Relaxed structures from a DFT study of a regular Al-O bond near the interface of Al2O3 on cation-terminated In0.5Ga0.5As(001)

They can include metastable forms and reference structures, such as a clean host or a free molecule. Learned potentials proposed many of the starting structures, and made any amorphous part.

A reaction's end (Al58As48Ga28H4In28O99), relaxed in r2SCAN:
265
Lattice="11.849 0 0 0 11.7451 0 0.4268 0.5867 31.418" pbc="T T T"
In 6.537 5.631 0.025
In 0.472 0.125 0.067
Ga 9.102 3.144 0.108
O 7.876 10.601 0.144
Ga 2.664 3.324 0.251
In 11.451 6.599 0.281
In 6.138 0.073 0.471
Ga 8.981 9.282 0.85
Ga 2.912 9.181 0.865
As 4.389 4.755 1.516
As 7.653 1.826 1.664
As 10.258 4.722 1.669
As 7.536 7.478 1.746
As 1.684 1.68 1.834
As 1.555 7.479 1.838
As 10.552 10.793 1.883
As 4.424 10.642 2.014
In 0.048 3.226 3.125
In 5.925 3.281 3.079
Ga 9.025 0.377 3.223
Ga 3.113 6.093 3.19
Ga 8.884 6.088 3.245
In 6.001 8.971 3.282
In 0.081 9.127 3.315
Ga 3.007 0.359 3.401
As 1.694 4.645 4.625
As 7.638 10.552 4.616
As 4.463 1.812 4.717
As 10.308 1.849 4.717
As 7.52 4.644 4.692
As 4.337 7.603 4.733
As 10.296 7.587 4.672
As 1.683 10.557 4.794
In 6.038 0.254 6.123
In 0.098 6.135 6.1
Ga 8.955 9.09 6.126
In 11.884 0.317 6.165
Ga 3.035 3.227 6.151
Ga 8.918 3.241 6.179
In 5.975 6.148 6.172
Ga 3.023 9.088 6.224
As 7.584 1.741 7.634
As 1.666 1.767 7.621
As 4.373 4.684 7.635
As 10.329 4.7 7.599
As 1.639 7.606 7.635
As 7.58 7.647 7.61
As 4.416 10.569 7.622
As 10.294 10.559 7.612
Ga 8.974 6.179 9.045
Ga 3.028 0.283 9.067
Ga 8.947 0.279 9.094
In 5.975 3.213 9.092
In 11.897 3.216 9.092
Ga 3.008 6.14 9.083
In 5.98 9.095 9.106
In 11.87 9.077 9.084
As 7.614 4.709 10.498
As 4.382 7.583 10.542
As 1.633 10.561 10.511
As 4.376 1.743 10.554
As 10.317 1.738 10.571
As 1.629 4.706 10.56
As 10.301 7.602 10.58
As 7.577 10.568 10.563
Ga 2.962 9.044 11.934
In 11.908 0.249 12.044
In 6.019 0.332 12.035
Ga 2.992 3.22 11.979
Ga 8.956 3.263 11.991
In 6.055 6.171 11.999
Ga 8.915 9.076 12.018
In 11.901 6.144 12.083
As 4.344 10.515 13.32
As 4.462 4.637 13.39
As 1.609 1.81 13.485
As 7.619 1.841 13.49
As 7.582 7.631 13.544
As 1.615 7.678 13.527
As 10.279 10.511 13.477
As 10.263 4.702 13.552
Ga 2.988 11.947 14.744
Ga 3.13 6.158 14.751
Ga 8.96 0.302 14.896
In 5.947 9.196 14.88
In 11.713 3.113 15.037
In 5.969 3.223 15.013
Ga 8.973 6.205 15.096
In 11.673 8.954 15.073
As 1.88 4.493 16.104
As 1.523 10.635 16.212
As 4.564 1.337 16.284
As 4.394 7.614 16.318
As 7.431 10.796 16.314
As 10.317 1.533 16.588
As 7.588 4.63 16.567
As 10.354 7.438 16.75
Ga 3.034 2.751 17.401
Ga 2.83 9.066 17.505
Ga 8.783 9.171 17.484
In 6.345 6.644 17.741
In 0.476 0.41 18.078
Ga 8.822 2.846 18.056
H 5.285 3.222 18.144
O 1.538 7.798 18.194
In 1.732 5.735 18.252
In 6.107 0.363 18.35
O 7.376 8.285 18.392
O 1.651 2.159 18.537
O 4.48 3.609 18.517
O 7.857 1.47 18.966
H 9.618 3.746 19.036
O 3.005 10.021 19.014
O 8.77 10.226 19.151
O 4.26 0.792 19.621
H 7.444 4.766 19.632
O 3.411 5.795 19.553
Al 0.966 8.366 19.728
O 5.797 10.4 19.731
O 0.811 4.627 19.782
Al 4.968 4.836 19.79
O 5.821 6.435 19.787
Al 7.253 9.386 19.789
O 6.751 4.144 19.863
O 11.343 9.267 19.851
O 11.731 11.712 20.006
Al 1.212 2.928 20.073
Al 4.04 10.827 20.134
Al 10.195 10.676 20.161
O 11.914 7.084 20.679
Al 8.055 1.395 20.789
Al 4.368 2.094 20.847
O 11.533 2.492 20.81
O 2.345 8.246 20.865
O 6.246 1.974 20.989
Al 3.216 6.755 21.001
O 9.652 0.506 21.13
O 2.64 2.853 21.105
O 4.739 3.932 21.324
Al 0.506 5.527 21.254
O 7.225 8.361 21.268
Al 6.219 6.886 21.445
O 8.633 3.026 21.487
Al 10.946 8.424 21.477
O 9.592 9.668 21.548
Al 11.489 0.842 21.662
Al 6.805 3.667 21.72
O 3.217 10.58 21.782
Al 10.342 3.263 21.926
O 2.182 5.641 21.975
O 7.442 11.834 21.981
O 4.567 6.959 22.08
O 10.97 4.923 22.176
O 4.332 1.056 22.337
O 6.952 5.483 22.288
O 1.3 0.898 22.432
Al 3.105 4.076 22.433
Al 2.21 9.204 22.374
O 9.869 7.427 22.513
O 0.397 9.12 22.529
Al 6.067 1.031 22.642
Al 8.477 8.622 22.581
Al 9.054 11.452 22.847
Al 2.858 11.962 22.968
O 10.918 11.471 23.086
O 11.075 2.335 23.246
O 6.609 2.722 23.286
Al 10.318 6.025 23.467
O 1.636 3.756 23.599
O 2.856 8.103 23.627
O 4.191 4.758 23.682
Al 1.102 2.061 23.813
Al 3.798 6.565 23.831
O 8.586 9.97 23.786
O 7.583 7.68 23.862
Al 11.898 10.282 23.852
O 8.898 1.179 23.952
Al 7.346 5.948 23.982
O 1.901 10.416 24.057
O 9 5.158 24.207
O 6.252 0.494 24.414
O 2.804 1.306 24.418
O 11.784 6.358 24.419
Al 7.394 1.837 24.567
Al 1.207 5.097 24.737
O 5.244 6.811 24.791
Al 10.357 1.684 24.899
Al 2.447 9.017 25.083
Al 5.075 4.703 25.238
O 6.842 4.81 25.232
Al 8.176 8.922 25.164
O 11.083 9.567 25.237
O 12.125 1.463 25.251
O 2.649 5.937 25.257
O 6.373 9.56 25.429
O 9.499 7.57 25.561
Al 8.574 4.153 25.712
Al 11.44 7.78 25.696
O 10.274 3.37 25.782
Al 3.73 1.496 25.913
Al 5.415 8.169 25.92
Al 6.129 11.255 25.877
O 4.659 3.064 25.971
O 7.864 2.536 26.067
O 1.285 8.331 26.189
O 3.754 8.799 26.217
O 9.782 0.501 26.285
O 1.064 4.305 26.321
O 4.615 11.832 26.555
O 8.625 9.696 26.736
Al 10.317 10.512 26.706
Al 0.778 1.063 26.859
O 4.561 5.378 26.924
Al 2.652 5.117 27.03
O 11.179 6.584 27.049
Al 11.444 3.671 27.1
Al 9.412 6.664 27.07
O 6.613 7.485 27.095
O 12.134 11.185 27.067
O 2.428 1.509 27.156
O 6.982 12.061 27.243
O 8.762 5.052 27.255
Al 8.492 1.284 27.369
Al 2.629 8.12 27.589
Al 4.889 3.684 27.739
O 11.578 2.079 27.884
O 1.949 6.474 27.979
Al 5.632 6.343 28.133
Al 7.661 8.836 28.072
O 3.134 3.831 28.227
O 10.854 9.459 28.221
O 4.199 7.586 28.394
Al 5.443 12.132 28.371
O 4.943 2.116 28.48
O 8.847 2.676 28.536
O 6.308 4.625 28.474
Al 12.142 6.22 28.451
O 8.899 7.462 28.491
O 6.097 9.714 28.48
Al 0.39 10.43 28.628
Al 8.049 4.227 28.722
O 11.771 4.511 28.692
O 1.988 9.541 28.687
Al 3.111 1.979 28.783
O 9.252 12.058 28.836
Al 10.57 1.427 29.235
O 3.742 11.921 29.168
Al 5.211 8.572 29.447
Al 10.027 8.483 29.477
O 8.474 9.506 29.548
O 11.469 7.196 29.686
O 11.768 11.787 29.723
O 6.196 7.115 29.757
Al 3.047 10.488 29.769
Al 8.084 11.165 29.797
O 6.533 12.045 29.85
O 1.739 2.151 29.934
Al 0.649 3.552 30.031
O 8.343 4.755 30.439
O 10.904 2.691 30.579
O 4.188 9.384 30.596
H 4.133 3.258 30.703
O 1.495 4.674 31.077
O 10.481 8.81 31.201
O 2.143 10.787 31.248

A reaction's end (Al58As48Ga28H4In28O99), relaxed in HSE06:
265
Lattice="11.849 0 0 0 11.7451 0 0.4268 0.5867 31.418" pbc="T T T"
In 6.51 5.646 0.02
In 0.52 0.093 0.097
Ga 9.08 3.126 0.067
O 7.871 10.582 0.141
Ga 2.678 3.304 0.244
In 11.412 6.61 0.281
In 6.14 0.052 0.465
Ga 2.938 9.153 0.856
Ga 8.97 9.268 0.854
As 4.4 4.74 1.521
As 7.651 1.81 1.654
As 10.258 4.7 1.65
As 1.699 1.676 1.845
As 1.545 7.47 1.828
As 7.531 7.463 1.758
As 10.562 10.772 1.88
As 4.441 10.623 2.017
In 0.056 3.228 3.118
In 5.943 3.273 3.077
Ga 9.036 0.373 3.216
Ga 3.112 6.087 3.184
Ga 8.899 6.073 3.241
In 6.016 8.967 3.296
In 0.096 9.12 3.32
Ga 3.028 0.35 3.405
As 1.694 4.645 4.63
As 7.649 10.553 4.623
As 4.484 1.81 4.719
As 10.325 1.847 4.708
As 7.529 4.638 4.693
As 4.345 7.598 4.729
As 10.312 7.58 4.673
As 1.692 10.557 4.795
In 6.056 0.261 6.131
In 0.11 6.14 6.112
Ga 8.973 9.089 6.128
In 11.901 0.326 6.159
Ga 3.051 3.232 6.153
Ga 8.938 3.24 6.179
In 5.988 6.15 6.164
Ga 3.041 9.092 6.225
As 7.601 1.749 7.64
As 1.676 1.774 7.621
As 4.396 4.694 7.635
As 10.342 4.702 7.608
As 1.655 7.618 7.639
As 7.587 7.647 7.608
As 4.436 10.575 7.629
As 10.321 10.567 7.608
Ga 3.046 0.299 9.073
Ga 8.974 0.286 9.093
In 6.005 3.235 9.092
In 11.922 3.232 9.097
Ga 3.035 6.16 9.087
Ga 8.977 6.181 9.054
In 6.002 9.101 9.107
In 11.901 9.102 9.085
As 4.401 1.774 10.547
As 7.613 4.728 10.536
As 1.649 10.586 10.53
As 10.342 1.753 10.571
As 1.652 4.732 10.557
As 4.412 7.602 10.559
As 10.33 7.614 10.559
As 7.602 10.572 10.56
In 6.041 0.35 12.004
Ga 3.031 3.265 11.98
Ga 8.984 3.271 12.002
Ga 2.99 9.07 11.951
Ga 8.95 9.074 12.004
In 11.936 0.292 12.06
In 6.045 6.182 12.052
In 11.923 6.174 12.071
As 4.379 10.561 13.321
As 1.647 1.87 13.473
As 7.613 1.854 13.477
As 4.434 4.68 13.469
As 10.327 4.707 13.546
As 1.633 7.69 13.532
As 10.316 10.512 13.461
As 7.632 7.636 13.552
Ga 3.07 0.318 14.732
Ga 8.966 0.297 14.837
In 5.995 9.227 14.842
Ga 3.047 6.157 14.867
In 5.992 3.248 15.026
In 11.887 3.255 15.07
Ga 9.037 6.187 15.086
In 11.746 9.002 15.067
As 1.573 10.746 16.159
As 4.534 1.48 16.32
As 4.448 7.665 16.287
As 7.467 10.794 16.309
As 10.374 1.569 16.427
As 1.811 4.688 16.424
As 7.659 4.614 16.544
As 10.427 7.452 16.727
Ga 2.896 9.164 17.386
Ga 8.774 9.109 17.467
Ga 3.082 2.885 17.606
In 6.334 6.565 17.67
In 0.419 0.509 17.979
Ga 8.982 2.828 17.971
O 1.557 8.084 18.147
In 6.111 0.415 18.281
O 7.365 8.192 18.362
In 1.059 6.104 18.473
O 1.624 2.127 18.575
O 7.857 1.588 18.944
O 4.31 3.422 18.914
H 9.848 3.654 18.952
O 2.84 10.104 19.079
O 8.763 10.164 19.099
H 7.076 3.504 19.446
O 4.373 0.762 19.604
O 3.091 6.041 19.565
Al 1.389 9.062 19.589
H 6.813 5.052 19.722
O 5.773 6.108 19.712
Al 7.235 9.311 19.742
O 5.758 10.304 19.662
O 0.71 4.546 19.845
Al 4.4 4.919 19.795
O 11.532 9.305 19.844
O 11.706 11.718 19.902
O 7.358 4.262 19.977
Al 1.178 2.89 20.104
Al 10.217 10.583 20.111
Al 4.075 10.848 20.151
O 11.947 6.945 20.532
Al 4.411 2.297 20.606
Al 8.093 1.407 20.768
O 6.308 2.166 20.941
O 11.514 2.42 20.872
O 2.317 8.417 20.949
O 9.628 0.398 21.084
O 2.615 2.893 21.111
Al 2.998 6.855 21.1
O 7.186 8.234 21.191
O 4.687 4.082 21.328
Al 0.46 5.464 21.31
Al 11.073 8.303 21.343
Al 6.135 6.783 21.384
O 9.626 9.465 21.373
Al 11.495 0.747 21.593
O 8.708 2.938 21.595
Al 6.961 3.706 21.804
O 3.253 10.662 21.816
Al 10.39 3.215 22.013
O 4.497 6.925 22
O 7.404 11.924 21.954
O 2.111 5.645 22.074
O 4.351 1.253 22.2
O 10.968 4.869 22.274
O 6.934 5.488 22.316
O 1.287 0.892 22.406
Al 3.101 4.065 22.456
O 9.941 7.354 22.461
Al 8.538 8.524 22.475
O 0.379 9.05 22.532
Al 2.195 9.3 22.492
Al 6.048 1.157 22.589
Al 9.034 11.476 22.819
Al 2.934 12.147 22.823
O 10.915 11.41 22.998
O 11.08 2.324 23.347
O 6.646 2.756 23.313
Al 10.29 6.013 23.517
O 1.648 3.713 23.632
O 2.892 8.096 23.628
O 8.617 9.936 23.646
O 4.185 4.745 23.716
Al 1.061 2.03 23.819
Al 3.812 6.548 23.841
O 7.643 7.684 23.825
Al 11.841 10.209 23.827
O 8.917 1.122 23.981
Al 7.263 5.991 24.03
O 1.818 10.32 24.086
O 8.947 5.166 24.238
O 6.214 0.52 24.374
O 2.828 1.269 24.38
O 11.772 6.335 24.456
Al 7.413 1.801 24.557
Al 1.21 5.087 24.73
O 5.315 6.85 24.702
Al 10.352 1.686 24.964
Al 8.218 8.937 25.082
Al 2.422 8.962 25.099
Al 5.065 4.606 25.245
O 12.13 1.429 25.278
O 6.808 4.798 25.254
O 2.642 5.944 25.252
O 11.057 9.552 25.251
O 6.397 9.576 25.379
O 9.511 7.555 25.544
Al 8.551 4.154 25.727
Al 11.431 7.756 25.711
O 10.268 3.373 25.831
Al 6.136 11.264 25.845
Al 3.728 1.45 25.899
Al 5.432 8.188 25.87
O 7.88 2.521 26.036
O 4.651 3.011 25.983
O 1.271 8.302 26.221
O 3.754 8.75 26.208
O 9.788 0.507 26.33
O 1.068 4.3 26.321
O 4.627 11.809 26.547
O 8.629 9.697 26.679
Al 10.32 10.505 26.709
Al 0.783 1.035 26.875
O 4.543 5.355 26.885
Al 2.642 5.103 27.024
O 2.435 1.476 27.144
Al 11.463 3.659 27.116
O 11.156 6.569 27.068
Al 9.393 6.663 27.059
O 6.583 7.492 27.071
O 12.134 11.165 27.085
O 6.992 12.058 27.225
O 8.71 5.073 27.259
Al 8.484 1.312 27.396
Al 2.631 8.087 27.594
Al 4.868 3.667 27.747
O 11.595 2.062 27.904
O 1.943 6.45 27.987
Al 7.649 8.858 28.022
Al 5.607 6.347 28.108
O 3.124 3.81 28.218
O 10.846 9.454 28.22
O 4.187 7.559 28.406
O 6.076 9.716 28.44
Al 5.451 12.111 28.358
O 4.939 2.097 28.484
O 8.703 2.703 28.53
O 6.249 4.643 28.484
Al 12.133 6.208 28.458
O 8.875 7.482 28.464
Al 0.405 10.386 28.625
Al 7.985 4.256 28.725
O 11.781 4.495 28.702
O 1.999 9.514 28.691
Al 3.115 1.95 28.773
O 9.272 12.104 28.878
O 3.748 11.897 29.149
Al 10.669 1.344 29.27
Al 5.218 8.565 29.42
Al 10.001 8.483 29.458
O 8.464 9.533 29.495
O 6.202 7.119 29.741
O 11.46 7.193 29.686
O 11.819 11.731 29.747
Al 3.062 10.469 29.762
Al 8.096 11.182 29.796
O 6.535 12.031 29.846
O 1.744 2.117 29.93
Al 0.66 3.523 30.03
O 8.31 4.771 30.445
O 10.904 2.665 30.563
O 4.206 9.369 30.585
H 4.149 3.233 30.698
O 1.506 4.63 31.08
O 10.438 8.791 31.186
O 2.179 10.772 31.249

A reaction's end (Al58As48Ga28H4In28O99), relaxed in HSE06:
265
Lattice="11.849 0 0 0 11.7451 0 0.4268 0.5867 31.418" pbc="T T T"
In 6.508 5.635 0.033
In 0.489 0.113 0.077
Ga 9.081 3.141 0.09
O 7.854 10.584 0.136
Ga 2.657 3.315 0.245
In 11.428 6.601 0.282
In 6.137 0.058 0.477
Ga 2.913 9.171 0.847
Ga 8.961 9.271 0.839
As 4.39 4.737 1.524
As 7.644 1.817 1.663
As 10.253 4.711 1.662
As 1.678 1.677 1.837
As 1.542 7.478 1.831
As 7.523 7.466 1.752
As 10.546 10.778 1.873
As 4.425 10.627 2.015
In 11.889 3.222 3.124
In 5.927 3.27 3.084
Ga 9.024 0.371 3.217
Ga 3.105 6.089 3.183
Ga 8.883 6.079 3.245
In 5.997 8.962 3.289
In 0.076 9.123 3.312
Ga 3.007 0.349 3.4
As 1.684 4.641 4.622
As 7.632 10.547 4.616
As 4.464 1.804 4.717
As 10.309 1.841 4.715
As 7.515 4.638 4.694
As 4.335 7.593 4.732
As 10.297 7.581 4.671
As 1.674 10.552 4.792
In 6.037 0.249 6.123
Ga 3.031 3.223 6.149
In 0.096 6.132 6.1
Ga 8.953 9.085 6.125
In 11.882 0.313 6.163
Ga 8.917 3.234 6.18
In 5.972 6.142 6.171
Ga 3.019 9.081 6.223
As 7.577 1.737 7.635
As 1.659 1.764 7.62
As 4.373 4.679 7.634
As 10.331 4.696 7.598
As 1.632 7.601 7.637
As 7.572 7.642 7.608
As 4.417 10.563 7.62
As 10.296 10.556 7.611
Ga 8.971 6.175 9.044
Ga 3.025 0.279 9.066
Ga 8.946 0.275 9.095
In 5.972 3.21 9.09
In 11.895 3.215 9.09
Ga 3.006 6.137 9.085
In 5.978 9.092 9.104
In 11.87 9.076 9.083
As 7.606 4.705 10.498
As 4.385 7.583 10.542
As 1.627 10.56 10.513
As 4.377 1.74 10.552
As 10.32 1.737 10.57
As 1.623 4.702 10.562
As 10.302 7.603 10.576
As 7.569 10.565 10.564
Ga 2.96 9.043 11.937
In 6.014 0.33 12.033
In 11.91 0.254 12.043
Ga 2.99 3.214 11.981
Ga 8.953 3.259 11.99
In 6.052 6.169 11.997
Ga 8.913 9.074 12.018
In 11.899 6.148 12.078
As 4.343 10.521 13.325
As 4.463 4.634 13.387
As 1.605 1.806 13.495
As 7.609 1.839 13.489
As 10.262 4.707 13.544
As 7.574 7.629 13.541
As 1.608 7.676 13.528
As 10.283 10.516 13.473
Ga 3.128 6.153 14.749
Ga 2.985 11.943 14.765
Ga 8.954 0.3 14.892
In 5.945 9.198 14.875
In 11.715 3.129 15.028
In 5.967 3.225 15.011
Ga 8.969 6.206 15.092
In 11.675 8.966 15.068
As 1.883 4.487 16.111
As 1.516 10.633 16.239
As 4.579 1.34 16.293
As 4.395 7.613 16.306
As 7.429 10.788 16.315
As 10.309 1.556 16.572
As 7.578 4.635 16.566
As 10.362 7.44 16.733
Ga 3.035 2.743 17.413
Ga 2.834 9.052 17.52
Ga 8.781 9.156 17.48
In 6.334 6.648 17.741
In 0.44 0.439 18.061
Ga 8.809 2.848 18.062
H 5.278 3.228 18.147
O 1.542 7.782 18.214
In 6.12 0.353 18.35
In 1.74 5.724 18.261
O 7.374 8.278 18.392
O 1.647 2.154 18.544
O 4.476 3.611 18.521
O 7.852 1.469 18.974
H 9.607 3.758 19.036
O 3.093 9.997 19.009
O 8.787 10.204 19.144
O 4.285 0.79 19.63
H 7.433 4.759 19.636
O 3.41 5.789 19.564
Al 0.951 8.332 19.743
O 5.838 10.418 19.744
O 0.819 4.619 19.79
Al 4.966 4.828 19.801
O 5.821 6.421 19.781
Al 7.271 9.377 19.789
O 6.747 4.138 19.875
O 11.353 9.258 19.874
O 11.716 11.711 19.983
Al 1.22 2.921 20.083
Al 4.074 10.826 20.143
Al 10.199 10.662 20.165
O 11.901 7.066 20.689
Al 8.057 1.393 20.797
O 11.541 2.483 20.818
Al 4.378 2.088 20.859
O 2.337 8.239 20.866
O 6.252 1.974 21.003
Al 3.212 6.75 21.007
O 9.653 0.495 21.129
O 2.647 2.845 21.114
O 4.738 3.924 21.332
Al 0.505 5.513 21.263
O 7.227 8.346 21.266
Al 6.219 6.875 21.438
O 8.642 3.02 21.488
Al 10.944 8.416 21.489
O 9.586 9.652 21.544
Al 11.492 0.827 21.651
Al 6.812 3.66 21.725
O 3.225 10.578 21.78
Al 10.348 3.251 21.932
O 2.179 5.636 21.979
O 7.452 11.843 21.995
O 4.569 6.955 22.074
O 10.97 4.913 22.186
O 4.342 1.047 22.346
O 6.954 5.48 22.29
O 1.301 0.892 22.431
Al 3.107 4.076 22.436
Al 2.212 9.206 22.369
O 9.867 7.419 22.519
O 0.4 9.105 22.535
Al 8.475 8.612 22.581
Al 6.077 1.034 22.653
Al 9.063 11.448 22.846
Al 2.86 11.96 22.965
O 10.928 11.456 23.065
O 11.079 2.334 23.256
O 6.627 2.718 23.289
Al 10.318 6.021 23.473
O 1.641 3.752 23.602
O 2.862 8.101 23.615
O 4.191 4.765 23.682
Al 1.098 2.057 23.809
Al 3.801 6.567 23.828
O 8.591 9.962 23.778
Al 11.903 10.275 23.845
O 7.582 7.679 23.868
O 8.919 1.166 23.959
Al 7.35 5.946 23.981
O 1.904 10.407 24.045
O 8.999 5.161 24.216
O 6.268 0.497 24.423
O 2.803 1.297 24.42
O 11.783 6.353 24.423
Al 7.418 1.829 24.561
Al 1.21 5.097 24.735
O 5.238 6.818 24.794
Al 10.359 1.698 24.917
Al 2.449 9.008 25.068
Al 5.07 4.72 25.241
O 6.837 4.817 25.23
Al 8.181 8.926 25.162
O 11.092 9.574 25.238
O 12.126 1.476 25.255
O 2.65 5.936 25.251
O 6.379 9.571 25.439
O 9.506 7.577 25.558
Al 8.571 4.161 25.722
Al 11.441 7.784 25.695
O 10.276 3.383 25.795
Al 3.73 1.509 25.914
Al 5.418 8.178 25.921
Al 6.141 11.267 25.891
O 4.644 3.083 25.973
O 7.878 2.539 26.052
O 1.29 8.333 26.178
O 3.754 8.809 26.202
O 9.789 0.516 26.304
O 1.062 4.317 26.322
O 4.632 11.861 26.562
O 8.637 9.705 26.726
Al 10.325 10.521 26.703
Al 0.779 1.075 26.859
O 4.552 5.392 26.923
Al 2.647 5.128 27.026
Al 11.448 3.681 27.106
O 11.178 6.597 27.052
Al 9.413 6.678 27.068
O 6.614 7.496 27.095
O 12.137 11.199 27.064
O 2.429 1.516 27.155
O 8.749 5.075 27.255
O 6.992 12.075 27.258
Al 8.498 1.311 27.383
Al 2.633 8.131 27.576
Al 4.875 3.703 27.736
O 11.583 2.09 27.889
O 1.952 6.489 27.973
Al 5.628 6.358 28.129
Al 7.672 8.851 28.064
O 3.125 3.845 28.223
O 10.867 9.472 28.216
Al 12.147 6.231 28.449
O 4.203 7.606 28.376
Al 5.447 12.17 28.374
O 4.935 2.142 28.485
O 8.796 2.707 28.526
O 6.289 4.646 28.47
O 8.903 7.479 28.488
O 6.119 9.717 28.489
Al 0.405 10.436 28.616
Al 8.024 4.252 28.721
O 11.776 4.522 28.692
O 2.001 9.558 28.67
Al 3.107 1.995 28.781
O 9.256 12.097 28.862
Al 10.613 1.405 29.247
O 3.749 11.938 29.162
Al 5.217 8.578 29.435
Al 10.034 8.496 29.467
O 8.495 9.532 29.526
O 11.484 7.211 29.685
O 11.793 11.781 29.726
O 6.178 7.114 29.763
Al 3.06 10.501 29.754
Al 8.075 11.181 29.786
O 1.734 2.153 29.932
O 6.528 12.065 29.856
Al 0.645 3.552 30.029
O 8.315 4.766 30.445
O 10.895 2.695 30.567
O 4.19 9.388 30.58
H 4.13 3.25 30.696
O 1.491 4.661 31.08
O 10.46 8.793 31.199
O 2.159 10.791 31.234
